Relaxed structures: P63/mcm Hf5Ge3(10-10) on I-42d AgInS2(110)

2 cells of Hf5Ge3(10-10) on 2 of AgInS2(110), with [1-210] along [1-10]; the film is strained by +4.8% and +2.0% in the plane and −2.3% along its normal. The learned potential PET-MAD placed the film on the substrate, for up to three pairs of terminations. DFT then relaxed up to 6 Å on each side of the interface, with the rest of the substrate held and the rest of the film rigid, and the same atoms of each slab alone.

The interface (22 Ag, 24 Ge, 40 Hf, 22 In and 44 S atoms), relaxed in r2SCAN+rVV10:
152
Lattice="4.9448 6.6801 0 -9.0245 6.6801 0 0 0 48" pbc="T T F"
S -6.695 7.445 6.674
S 0.29 7.445 6.674
S -2.084 4.124 7.188
S -4.124 10.804 7.188
In -8.59 6.461 7.685
In -1.606 6.461 7.685
Ag -6.331 9.622 7.723
Ag 0.654 9.622 7.723
Ag -5.825 6.828 8.949
Ag 1.16 6.828 8.949
In -1.015 3.222 9.206
S -3.261 7.445 9.2
S 3.724 7.445 9.2
In -3.055 9.902 9.206
S 1.252 4.226 9.315
S -0.788 10.906 9.315
S -2.163 4.103 11.236
S -4.202 10.783 11.236
In -4.512 3.355 11.284
In 2.472 3.355 11.284
Ag -2.015 6.637 11.303
S -6.621 7.553 11.297
S 0.363 7.553 11.297
Ag -4.055 13.317 11.303
S -5.615 4.209 13.318
S 1.37 4.209 13.318
Ag -1.02 3.34 13.36
In -5.532 6.68 13.36
In 1.452 6.68 13.36
S -3.193 7.481 13.403
S 3.791 7.481 13.403
Ag -3.06 10.02 13.36
In 0 0 15.438
Ag -4.512 3.34 15.438
Ag 2.472 3.34 15.438
In -2.04 6.68 15.438
S -6.686 7.481 15.395
S 0.299 7.481 15.395
S -2.123 4.209 15.48
S -4.163 10.889 15.48
S -1.103 0.869 17.473
In -1.02 3.34 17.516
Ag -5.532 6.68 17.516
Ag 1.452 6.68 17.516
S -3.143 7.549 17.473
In -3.06 10.02 17.516
S 1.319 4.141 17.558
S -0.721 10.821 17.558
Ag 0 0 19.593
In -4.512 3.34 19.593
In 2.472 3.34 19.593
S -2.173 4.141 19.551
Ag -2.04 6.68 19.593
S -6.635 7.549 19.636
S 0.35 7.549 19.636
S -4.213 10.821 19.551
S -5.615 4.209 21.629
S 1.37 4.209 21.629
Ag -1.02 3.34 21.671
In -5.532 6.68 21.671
In 1.452 6.68 21.671
S -3.193 7.481 21.714
S 3.791 7.481 21.714
Ag -3.06 10.02 21.671
Ag -5.997 10.131 23.297
S -6.842 7.638 23.517
S -2.4 4.278 23.656
In -1.892 6.717 23.653
In -4.103 13.065 23.702
S 0.457 7.295 23.844
Ag 0.163 9.764 23.801
S -3.804 10.715 24.054
Ag -5.09 7.304 25.12
In -0.815 3.333 25.194
S 1.524 4.108 25.477
S -1.166 0.95 25.569
S -1.02 11 25.649
S -2.754 7.357 25.945
In -4.345 5.105 27.281
In -2.294 9.601 27.297
In 1.574 2.58 27.423
Ag 1.587 5.598 27.618
S -1.402 3.898 27.713
S -5.816 7.322 27.733
Ag -1.467 6.459 28.047
Ag 3.521 7.724 28.066
S 0.498 8.749 28.173
S -3.951 12.014 28.18
Hf -3.167 3.78 29.613
Hf -7.665 7.094 29.602
Hf -4.192 7.132 29.641
Hf 0.279 3.83 29.662
Hf 3.311 5.418 30.067
Hf 1.078 7.129 30.091
Hf -1.195 8.791 30.1
Hf -3.427 10.468 30.106
Ge -5.789 4.93 30.495
Ge -6.029 9.344 30.492
Ge -1.262 1.573 30.576
Ge -1.561 6.009 30.582
Ge 1.24 5.008 31.996
Ge -3.291 8.351 32.004
Ge 0.886 9.26 31.984
Ge -3.615 12.597 31.975
Hf 0.857 2.132 32.306
Hf -1.425 3.79 32.297
Hf -3.682 5.461 32.318
Hf -5.924 7.141 32.291
Hf 2.78 7.102 32.973
Hf -0.676 7.178 32.966
Hf -1.722 10.442 32.974
Hf -5.17 10.515 32.978
Ge -0.846 2.21 34.601
Hf -3.71 3.059 34.602
Hf 0.89 4.532 34.602
Ge -1.977 5.379 34.601
Ge -5.359 5.55 34.601
Hf -8.222 6.399 34.602
Hf -3.622 7.872 34.602
Ge -6.489 8.719 34.601
Hf -0.671 7.149 36.256
Hf 2.794 7.118 36.255
Hf -5.183 10.489 36.256
Hf -1.719 10.458 36.255
Hf 0.844 2.124 36.874
Hf -1.411 3.796 36.878
Hf -3.668 5.464 36.874
Hf -5.923 7.136 36.878
Ge 1.226 4.994 37.207
Ge -3.287 8.334 37.207
Ge 0.899 9.272 37.204
Ge -3.613 12.612 37.204
Ge -1.244 1.655 38.743
Ge -5.756 4.995 38.743
Ge -1.578 5.93 38.746
Ge -6.09 9.27 38.746
Hf 3.318 5.465 39.04
Hf 1.061 7.133 39.042
Hf -1.194 8.805 39.04
Hf -3.452 10.473 39.042
Hf -3.146 3.805 39.594
Hf 0.319 3.778 39.59
Hf -7.658 7.145 39.594
Hf -4.193 7.118 39.59
Ge 1.52 5.391 41.349
Hf -1.015 6.691 41.26
Hf 3.13 7.58 41.257
Ge -2.993 8.732 41.349
Ge 0.601 8.871 41.348
Hf -5.527 10.031 41.26
Hf -1.382 10.92 41.257
Ge -3.912 12.211 41.348

The strained slab of P63/mcm Hf5Ge3(10-10) alone (24 Ge and 40 Hf atoms), relaxed in r2SCAN+rVV10:
64
Lattice="4.9448 6.6801 0 -9.0245 6.6801 0 0 0 25.6" pbc="T T F"
Hf -3.223 3.701 7.039
Hf 0.414 3.894 7.038
Hf -7.736 7.041 7.039
Hf -4.098 7.234 7.038
Ge -1.254 1.642 7.29
Ge -5.766 4.982 7.29
Ge -1.556 5.952 7.29
Ge -6.068 9.292 7.29
Hf 3.324 5.468 7.424
Hf 1.068 7.137 7.424
Hf -1.188 8.808 7.424
Hf -3.444 10.477 7.424
Ge 1.263 5.042 9.305
Ge -3.249 8.382 9.305
Ge 0.872 9.234 9.305
Ge -3.64 12.574 9.305
Hf 0.852 2.128 9.51
Hf -1.405 3.797 9.507
Hf -3.66 5.468 9.51
Hf -5.917 7.138 9.507
Hf -0.713 7.089 10.095
Hf 2.849 7.186 10.094
Hf -5.225 10.429 10.095
Hf -1.663 10.526 10.094
Ge -0.84 2.213 11.853
Hf -3.704 3.061 11.854
Hf 0.897 4.535 11.854
Ge -1.97 5.382 11.854
Ge -5.352 5.553 11.853
Hf -8.216 6.402 11.854
Hf -3.615 7.875 11.854
Ge -6.482 8.722 11.854
Hf 2.8 7.12 13.507
Hf -0.664 7.151 13.508
Hf -5.177 10.491 13.508
Hf -1.712 10.46 13.507
Hf 0.85 2.127 14.126
Hf -1.404 3.799 14.13
Hf -3.662 5.467 14.126
Hf -5.917 7.139 14.13
Ge 1.232 4.997 14.46
Ge -3.28 8.337 14.46
Ge 0.906 9.275 14.457
Ge -3.606 12.615 14.457
Ge -1.238 1.658 15.995
Ge -5.75 4.998 15.995
Ge -1.571 5.932 15.999
Ge -6.084 9.273 15.999
Hf 3.325 5.467 16.292
Hf 1.067 7.136 16.294
Hf -1.188 8.807 16.292
Hf -3.445 10.476 16.294
Hf -3.139 3.807 16.847
Hf 0.326 3.781 16.842
Hf -7.652 7.147 16.847
Hf -4.186 7.121 16.842
Hf -1.008 6.694 18.512
Hf 3.136 7.582 18.509
Hf -5.521 10.034 18.512
Hf -1.376 10.922 18.509
Ge 1.526 5.394 18.602
Ge -2.986 8.734 18.602
Ge 0.607 8.873 18.601
Ge -3.905 12.214 18.601

The interface (22 Ag, 24 Ge, 40 Hf, 22 In and 44 S atoms), relaxed in r2SCAN+rVV10:
152
Lattice="4.9448 6.6801 0 -9.0245 6.6801 0 0 0 48" pbc="T T F"
S -6.695 7.445 6.56
S 0.29 7.445 6.56
S -2.084 4.124 7.074
S -4.124 10.804 7.074
In -8.59 6.461 7.571
In -1.606 6.461 7.571
Ag -6.331 9.622 7.61
Ag 0.654 9.622 7.61
Ag -5.825 6.828 8.835
Ag 1.16 6.828 8.835
In -1.015 3.222 9.092
S -3.261 7.445 9.086
S 3.724 7.445 9.086
In -3.055 9.902 9.092
S 1.252 4.226 9.201
S -0.788 10.906 9.201
S -2.163 4.103 11.122
S -4.202 10.783 11.122
In -4.512 3.355 11.17
In 2.472 3.355 11.17
Ag -2.015 6.637 11.189
S -6.621 7.553 11.183
S 0.363 7.553 11.183
Ag -4.055 13.317 11.189
Ag -1.02 3.34 13.246
S -5.615 4.209 13.204
S 1.37 4.209 13.204
In -5.532 6.68 13.246
In 1.452 6.68 13.246
Ag -3.06 10.02 13.246
S -3.193 7.481 13.289
S 3.791 7.481 13.289
In 0 0 15.324
Ag -4.512 3.34 15.324
Ag 2.472 3.34 15.324
In -2.04 6.68 15.324
S -6.686 7.481 15.281
S 0.299 7.481 15.281
S -2.123 4.209 15.366
S -4.163 10.889 15.366
S -1.103 0.869 17.359
In -1.02 3.34 17.402
S 1.319 4.141 17.444
Ag -5.532 6.68 17.402
Ag 1.452 6.68 17.402
S -3.143 7.549 17.359
In -3.06 10.02 17.402
S -0.721 10.821 17.444
S -2.173 4.141 19.437
S -4.213 10.821 19.437
Ag 0 0 19.48
In -4.512 3.34 19.48
In 2.472 3.34 19.48
Ag -2.04 6.68 19.48
S -6.635 7.549 19.522
S 0.35 7.549 19.522
S -5.615 4.209 21.515
S 1.37 4.209 21.515
Ag -1.02 3.34 21.557
In -5.532 6.68 21.557
In 1.452 6.68 21.557
S -3.193 7.481 21.6
S 3.791 7.481 21.6
Ag -3.06 10.02 21.557
S -6.809 7.59 23.468
S -2.144 4.255 23.647
Ag 0.455 9.901 23.606
In -4.111 13.258 23.604
In -2.017 6.741 23.652
S 0.365 7.385 23.665
S -4.175 10.813 23.675
Ag 2.396 3.496 23.757
Ag -5.43 6.786 25.317
In -0.857 3.287 25.505
S 3.608 7.534 25.473
S -5.728 4.263 25.603
S -3.063 7.55 25.727
In -3.086 10.006 25.758
Ag 1.311 6.321 25.904
S 1.442 3.817 26.086
In -4.496 3.389 27.524
S -0.2 7.62 27.541
S -4.673 11.046 27.463
S -1.98 3.959 27.591
Ag 4.182 7.012 27.803
S -5.67 7.421 27.762
In 2.111 2.899 28.521
Ag -3.218 7.519 28.964
Hf -1.138 2.89 29.744
Hf -4.92 11.577 29.835
Hf -5.676 6.261 29.858
Ge 2.312 7.263 29.899
Hf -0.543 8.156 29.853
Ge -2.193 10.605 29.926
Ge -3.973 3.953 30.045
Ge -8.421 7.28 29.98
Hf -2.531 5.689 31.509
Hf -3.598 8.961 31.543
Hf 0.913 5.669 31.556
Hf -7.079 9.023 31.568
Hf 1.664 8.949 32.099
Hf 3.921 7.315 32.227
Hf -0.629 10.621 32.245
Hf -2.868 12.302 32.15
Ge -0.675 3.511 32.419
Ge -5.191 6.828 32.487
Ge -0.958 7.764 32.52
Ge -5.477 11.113 32.485
Ge -3.426 4.42 33.966
Ge 1.793 6.825 33.986
Ge -7.947 7.767 33.989
Ge -2.733 10.16 33.994
Hf 1.429 3.955 34.324
Hf -0.829 5.615 34.332
Hf -3.084 7.289 34.328
Hf -5.341 8.966 34.336
Hf -0.083 8.982 34.949
Hf -4.596 12.322 34.949
Hf -1.567 2.272 34.951
Hf -6.079 5.613 34.951
Ge -0.258 4.043 36.604
Hf -3.122 4.892 36.605
Hf 1.478 6.365 36.605
Ge -1.389 7.213 36.604
Ge -4.771 7.384 36.604
Hf -7.635 8.232 36.605
Hf -3.034 9.705 36.605
Ge -5.901 10.553 36.604
Hf -1.538 2.31 38.313
Hf -6.05 5.65 38.313
Hf -0.115 8.945 38.315
Hf -4.627 12.286 38.315
Hf 1.432 3.958 38.937
Hf -0.825 5.626 38.94
Hf -3.08 7.298 38.937
Hf -5.338 8.966 38.94
Ge -3.491 4.39 39.152
Ge 1.839 6.866 39.153
Ge -8.003 7.73 39.152
Ge -2.673 10.207 39.153
Ge -0.646 3.504 41.016
Ge -5.158 6.844 41.016
Hf 3.902 7.296 41.047
Ge -0.999 7.749 41.027
Hf 1.647 8.965 41.044
Hf -0.61 10.636 41.047
Ge -5.511 11.089 41.027
Hf -2.865 12.305 41.044
Hf -2.661 5.509 41.461
Hf 1.01 5.749 41.46
Hf -7.173 8.849 41.461
Hf -3.502 9.089 41.46

The strained slab of P63/mcm Hf5Ge3(10-10) alone (24 Ge and 40 Hf atoms), relaxed in r2SCAN+rVV10:
64
Lattice="4.9448 6.6801 0 -9.0245 6.6801 0 0 0 25.6" pbc="T T F"
Ge -3.808 3.896 6.999
Ge -8.32 7.236 6.999
Ge 2.205 7.302 6.998
Ge -2.308 10.642 6.998
Hf -1.081 2.862 7.108
Hf -5.593 6.202 7.108
Hf -0.522 8.336 7.108
Hf -5.034 11.676 7.108
Hf -2.533 5.621 8.652
Hf 0.928 5.578 8.651
Hf -3.584 8.918 8.651
Hf -7.045 8.961 8.652
Hf 3.926 7.269 9.288
Hf 1.67 8.939 9.288
Hf -0.586 10.609 9.288
Hf -2.842 12.279 9.288
Ge -0.637 3.463 9.649
Ge -5.149 6.803 9.649
Ge -0.967 7.735 9.648
Ge -5.479 11.075 9.648
Ge -3.434 4.406 11.118
Ge 1.83 6.793 11.117
Ge -7.946 7.746 11.118
Ge -2.682 10.133 11.117
Hf 1.454 3.929 11.484
Hf -0.802 5.599 11.48
Hf -3.058 7.269 11.484
Hf -5.314 8.939 11.48
Hf -1.544 2.244 12.093
Hf -6.057 5.584 12.093
Hf -0.061 8.953 12.091
Hf -4.573 12.294 12.091
Ge -0.236 4.015 13.746
Hf -3.1 4.864 13.747
Hf 1.501 6.337 13.747
Ge -1.367 7.184 13.746
Ge -4.748 7.355 13.746
Hf -7.612 8.204 13.747
Hf -3.012 9.677 13.747
Ge -5.879 10.524 13.746
Hf -1.516 2.282 15.455
Hf -6.028 5.622 15.455
Hf -0.093 8.917 15.457
Hf -4.605 12.257 15.457
Hf 1.454 3.93 16.079
Hf -0.803 5.598 16.082
Hf -3.058 7.27 16.079
Hf -5.315 8.938 16.082
Ge -3.468 4.362 16.294
Ge 1.861 6.838 16.295
Ge -7.981 7.702 16.294
Ge -2.651 10.178 16.295
Ge -0.624 3.475 18.158
Ge -5.136 6.816 18.158
Hf 3.925 7.267 18.189
Ge -0.976 7.72 18.169
Hf 1.669 8.937 18.186
Hf -0.588 10.607 18.189
Ge -5.489 11.06 18.169
Hf -2.843 12.277 18.186
Hf -2.638 5.481 18.603
Hf 1.033 5.721 18.602
Hf -7.15 8.821 18.603
Hf -3.48 9.061 18.602

The interface (22 Ag, 24 Ge, 40 Hf, 22 In and 44 S atoms), relaxed in r2SCAN+rVV10:
152
Lattice="4.9448 6.6801 0 -9.0245 6.6801 0 0 0 50.4" pbc="T T F"
S -6.695 7.445 7.668
S 0.29 7.445 7.668
S -2.084 4.124 8.182
S -4.124 10.804 8.182
In -8.59 6.461 8.679
In -1.606 6.461 8.679
Ag -6.331 9.622 8.717
Ag 0.654 9.622 8.717
Ag -5.825 6.828 9.943
Ag 1.16 6.828 9.943
In -1.015 3.222 10.2
S -3.261 7.445 10.194
S 3.724 7.445 10.194
In -3.055 9.902 10.2
S 1.252 4.226 10.309
S -0.788 10.906 10.309
S -2.163 4.103 12.23
S -4.202 10.783 12.23
In -4.512 3.355 12.278
In 2.472 3.355 12.278
Ag -2.015 6.637 12.297
S -6.621 7.553 12.291
S 0.363 7.553 12.291
Ag -4.055 13.317 12.297
S -5.615 4.209 14.311
S 1.37 4.209 14.311
Ag -1.02 3.34 14.354
In -5.532 6.68 14.354
In 1.452 6.68 14.354
S -3.193 7.481 14.397
S 3.791 7.481 14.397
Ag -3.06 10.02 14.354
In 0 0 16.432
Ag -4.512 3.34 16.432
Ag 2.472 3.34 16.432
In -2.04 6.68 16.432
S -6.686 7.481 16.389
S 0.299 7.481 16.389
S -2.123 4.209 16.474
S -4.163 10.889 16.474
S -1.103 0.869 18.467
In -1.02 3.34 18.51
Ag -5.532 6.68 18.51
Ag 1.452 6.68 18.51
S -3.143 7.549 18.467
In -3.06 10.02 18.51
S 1.319 4.141 18.552
S -0.721 10.821 18.552
S -2.173 4.141 20.545
S -4.213 10.821 20.545
Ag 0 0 20.587
In -4.512 3.34 20.587
In 2.472 3.34 20.587
Ag -2.04 6.68 20.587
S -6.635 7.549 20.63
S 0.35 7.549 20.63
S -5.615 4.209 22.623
S 1.37 4.209 22.623
Ag -1.02 3.34 22.665
In -5.532 6.68 22.665
In 1.452 6.68 22.665
S -3.193 7.481 22.708
S 3.791 7.481 22.708
Ag -3.06 10.02 22.665
Ag -6.369 9.89 24.57
S -2.341 4.162 24.677
In -2.01 6.616 24.679
S -6.664 7.421 24.741
S 0.321 7.403 24.742
In 4.937 6.67 24.767
Ag 0.205 9.915 24.803
S -4.097 10.884 24.813
S 1.244 4.241 26.442
In -1.06 3.332 26.574
S -3.063 7.451 26.729
S -1.077 0.867 26.839
Ag -5.411 6.552 26.775
In -3.126 9.952 26.9
S -0.794 10.717 26.971
Ag 1.374 6.7 27.06
In 1.785 3.345 28.649
Ag -1.606 6.878 28.696
S -1.519 4.372 28.823
S -4.676 10.014 28.806
S 0.885 7.989 29.141
S -6.423 6.897 29.183
Ag -0.36 1.08 29.324
In -0.132 10.43 29.369
Ge 2.232 4.993 30.848
Ge -2.266 8.064 30.809
Ge -2.523 1.99 30.852
Ge -2.668 12.261 30.938
Hf -0.237 3.596 30.987
Hf -2.533 5.161 31.035
Hf -4.856 6.804 31.114
Hf -7.1 8.474 31.176
Hf -4.199 10.096 31.33
Hf 0.352 6.949 31.528
Hf 3.995 6.719 32.013
Hf -0.946 10.21 32.13
Ge -0.811 5.189 33.338
Ge -5.293 8.582 33.345
Ge 0.269 2.055 33.395
Hf -2.601 2.879 33.352
Hf 2.058 4.292 33.394
Ge -4.171 5.312 33.377
Hf -6.985 6.26 33.44
Hf -2.492 7.678 33.409
Hf -3.929 10.391 34.912
Hf 0.508 7.018 34.985
Hf 3.992 6.963 35.112
Hf -0.553 10.341 35.118
Hf -2.474 5.331 35.65
Hf -6.986 8.671 35.65
Hf -0.217 3.661 35.652
Hf -4.729 7.001 35.652
Ge -2.854 2.462 36.007
Ge 2.418 4.86 36.009
Ge -7.366 5.802 36.007
Ge -2.094 8.2 36.009
Ge -0.055 1.52 37.482
Ge -4.567 4.86 37.482
Ge -0.384 5.804 37.482
Ge -4.896 9.144 37.482
Hf 2.253 7 37.837
Hf -0.002 8.671 37.838
Hf -2.259 10.34 37.837
Hf -4.514 12.011 37.838
Hf 1.506 3.634 38.444
Hf -1.946 3.691 38.444
Hf -6.458 7.031 38.444
Hf -3.006 6.974 38.444
Hf -0.395 1.059 40.105
Hf -4.907 4.399 40.105
Ge 2.801 5.376 40.106
Hf -0.034 6.267 40.104
Ge 1.708 8.621 40.105
Ge -1.711 8.716 40.106
Hf -4.546 9.607 40.104
Ge -2.804 11.961 40.105
Hf 1.504 3.64 41.785
Hf -1.956 3.684 41.785
Hf -6.468 7.024 41.785
Hf -3.008 6.98 41.785
Hf 2.251 6.998 42.328
Hf 0.001 8.673 42.334
Hf -2.262 10.338 42.328
Hf -4.511 12.013 42.334
Ge -0.07 1.502 42.766
Ge -4.583 4.842 42.766
Ge -0.367 5.815 42.762
Ge -4.879 9.155 42.762

The strained slab of P63/mcm Hf5Ge3(10-10) alone (24 Ge and 40 Hf atoms), relaxed in r2SCAN+rVV10:
64
Lattice="4.9448 6.6801 0 -9.0245 6.6801 0 0 0 25.6" pbc="T T F"
Ge -2.854 2.443 6.806
Ge 2.382 4.798 6.806
Ge -7.367 5.783 6.806
Ge -2.13 8.138 6.806
Hf -0.237 3.62 7.209
Hf -2.493 5.291 7.21
Hf -4.749 6.961 7.209
Hf -7.005 8.631 7.21
Hf 0.526 7.01 7.749
Hf -3.986 10.35 7.749
Hf 3.944 6.911 7.75
Hf -0.568 10.251 7.75
Ge 0.297 1.984 9.437
Ge -4.215 5.324 9.437
Ge -0.77 5.258 9.437
Ge -5.283 8.598 9.437
Hf -2.503 2.918 9.451
Hf 2.03 4.325 9.451
Hf -7.015 6.258 9.451
Hf -2.482 7.665 9.451
Hf 3.95 6.92 11.104
Hf 0.519 7.002 11.104
Hf -3.993 10.342 11.104
Hf -0.562 10.26 11.104
Hf -0.237 3.621 11.706
Hf -2.493 5.291 11.705
Hf -4.749 6.962 11.706
Hf -7.005 8.631 11.705
Ge -2.874 2.422 12.062
Ge 2.399 4.82 12.063
Ge -7.386 5.762 12.062
Ge -2.114 8.16 12.063
Ge -0.075 1.48 13.537
Ge -4.587 4.82 13.537
Ge -0.403 5.764 13.537
Ge -4.915 9.104 13.537
Hf 2.234 6.96 13.891
Hf -0.021 8.631 13.892
Hf -2.279 10.3 13.891
Hf -4.534 11.971 13.892
Hf 1.487 3.594 14.499
Hf -1.965 3.651 14.499
Hf -3.026 6.934 14.499
Hf -6.477 6.991 14.499
Hf -0.414 1.019 16.159
Hf -4.926 4.359 16.159
Ge 2.782 5.336 16.161
Hf -0.054 6.227 16.159
Ge 1.689 8.581 16.159
Ge -1.73 8.676 16.161
Hf -4.566 9.567 16.159
Ge -2.824 11.921 16.159
Hf -1.975 3.644 17.84
Hf 1.484 3.6 17.839
Hf -3.028 6.94 17.839
Hf -6.488 6.984 17.84
Hf 2.231 6.958 18.383
Hf -0.019 8.633 18.388
Hf -2.281 10.298 18.383
Hf -4.531 11.973 18.388
Ge -0.09 1.462 18.821
Ge -4.602 4.802 18.821
Ge -0.386 5.775 18.817
Ge -4.899 9.115 18.817
